Relaxed structures: CoPtGe4

In CoPtGe4, one Pt atom in 4 was replaced by Ni or Ga. All runs used one cell of 24 atoms, in which the atoms and the lattice relaxed.

CoPtGe4 (R-3m), relaxed in PBEsol:
{"group": "R-3m", "cell": {"a": 4.054, "c": 20.497}, "sites": [["Co", "3a", 0, 0, 0], ["Ge", "6c", 0, 0, 0.1165], ["Ge", "6c", 0, 0, 0.3698], ["Pt", "3b", 0, 0, 0.5]]}

Ni substituting for Pt in CoPtGe4 (R-3m), 1 in 4, relaxed in r2SCAN:
{"group": "R-3m", "cell": {"a": 8.103, "c": 20.244}, "sites": [["Co", "3a", 0, 0, 0], ["Co", "9e", 0, 0.5, 0], ["Ge", "6c", 0, 0, 0.1169], ["Ge", "6c", 0, 0, 0.3722], ["Ge", "18h", 0.0009, 0.5005, 0.3699], ["Ge", "18h", 0.013, 0.5065, 0.1191], ["Ni", "3b", 0, 0, 0.5], ["Pt", "9d", 0, 0.5, 0.5]]}

Ni substituting for Pt in CoPtGe4 (R-3m), 1 in 4, relaxed in PBEsol:
{"group": "R-3m", "cell": {"a": 8.083, "c": 20.191}, "sites": [["Co", "3b", 0, 0, 0.5], ["Co", "9d", 0, 0.5, 0.5], ["Ge", "6c", 0, 0, 0.1279], ["Ge", "6c", 0, 0, 0.3831], ["Ge", "18h", 0.0011, 0.5005, 0.8699], ["Ge", "18h", 0.013, 0.5065, 0.619], ["Ni", "3a", 0, 0, 0], ["Pt", "9e", 0, 0.5, 0]]}

Ni substituting for Pt in CoPtGe4 (R-3m), 1 in 4, relaxed in r2SCAN+rVV10:
{"group": "R-3m", "cell": {"a": 8.076, "c": 20.172}, "sites": [["Co", "3b", 0, 0, 0.5], ["Co", "9d", 0, 0.5, 0.5], ["Ge", "6c", 0, 0, 0.1278], ["Ge", "6c", 0, 0, 0.3831], ["Ge", "18h", 0.001, 0.5005, 0.8699], ["Ge", "18h", 0.013, 0.5065, 0.6191], ["Ni", "3a", 0, 0, 0], ["Pt", "9e", 0, 0.5, 0]]}

Ga substituting for Pt in CoPtGe4 (R-3m), 1 in 4, relaxed in r2SCAN:
{"group": "R-3m", "cell": {"a": 8.018, "c": 21.373}, "sites": [["Co", "3a", 0, 0, 0], ["Co", "9e", 0, 0.5, 0], ["Ga", "3b", 0, 0, 0.5], ["Ge", "6c", 0, 0, 0.1136], ["Ge", "6c", 0, 0, 0.3674], ["Ge", "18h", 0.0022, 0.5011, 0.6276], ["Ge", "18h", 0.0049, 0.5025, 0.8877], ["Pt", "9d", 0, 0.5, 0.5]]}

Ga substituting for Pt in CoPtGe4 (R-3m), 1 in 4, relaxed in PBEsol:
{"group": "R-3m", "cell": {"a": 8.01, "c": 21.246}, "sites": [["Co", "3a", 0, 0, 0], ["Co", "9e", 0, 0.5, 0], ["Ga", "3b", 0, 0, 0.5], ["Ge", "6c", 0, 0, 0.114], ["Ge", "6c", 0, 0, 0.3674], ["Ge", "18h", 0.0022, 0.5011, 0.628], ["Ge", "18h", 0.0052, 0.5026, 0.8872], ["Pt", "9d", 0, 0.5, 0.5]]}

Ga substituting for Pt in CoPtGe4 (R-3m), 1 in 4, relaxed in r2SCAN+rVV10:
{"group": "R-3m", "cell": {"a": 7.986, "c": 21.315}, "sites": [["Co", "3b", 0, 0, 0.5], ["Co", "9d", 0, 0.5, 0.5], ["Ga", "3a", 0, 0, 0], ["Ge", "6c", 0, 0, 0.1323], ["Ge", "6c", 0, 0, 0.3865], ["Ge", "18h", 0.0022, 0.5011, 0.1276], ["Ge", "18h", 0.0047, 0.5024, 0.3876], ["Pt", "9e", 0, 0.5, 0]]}
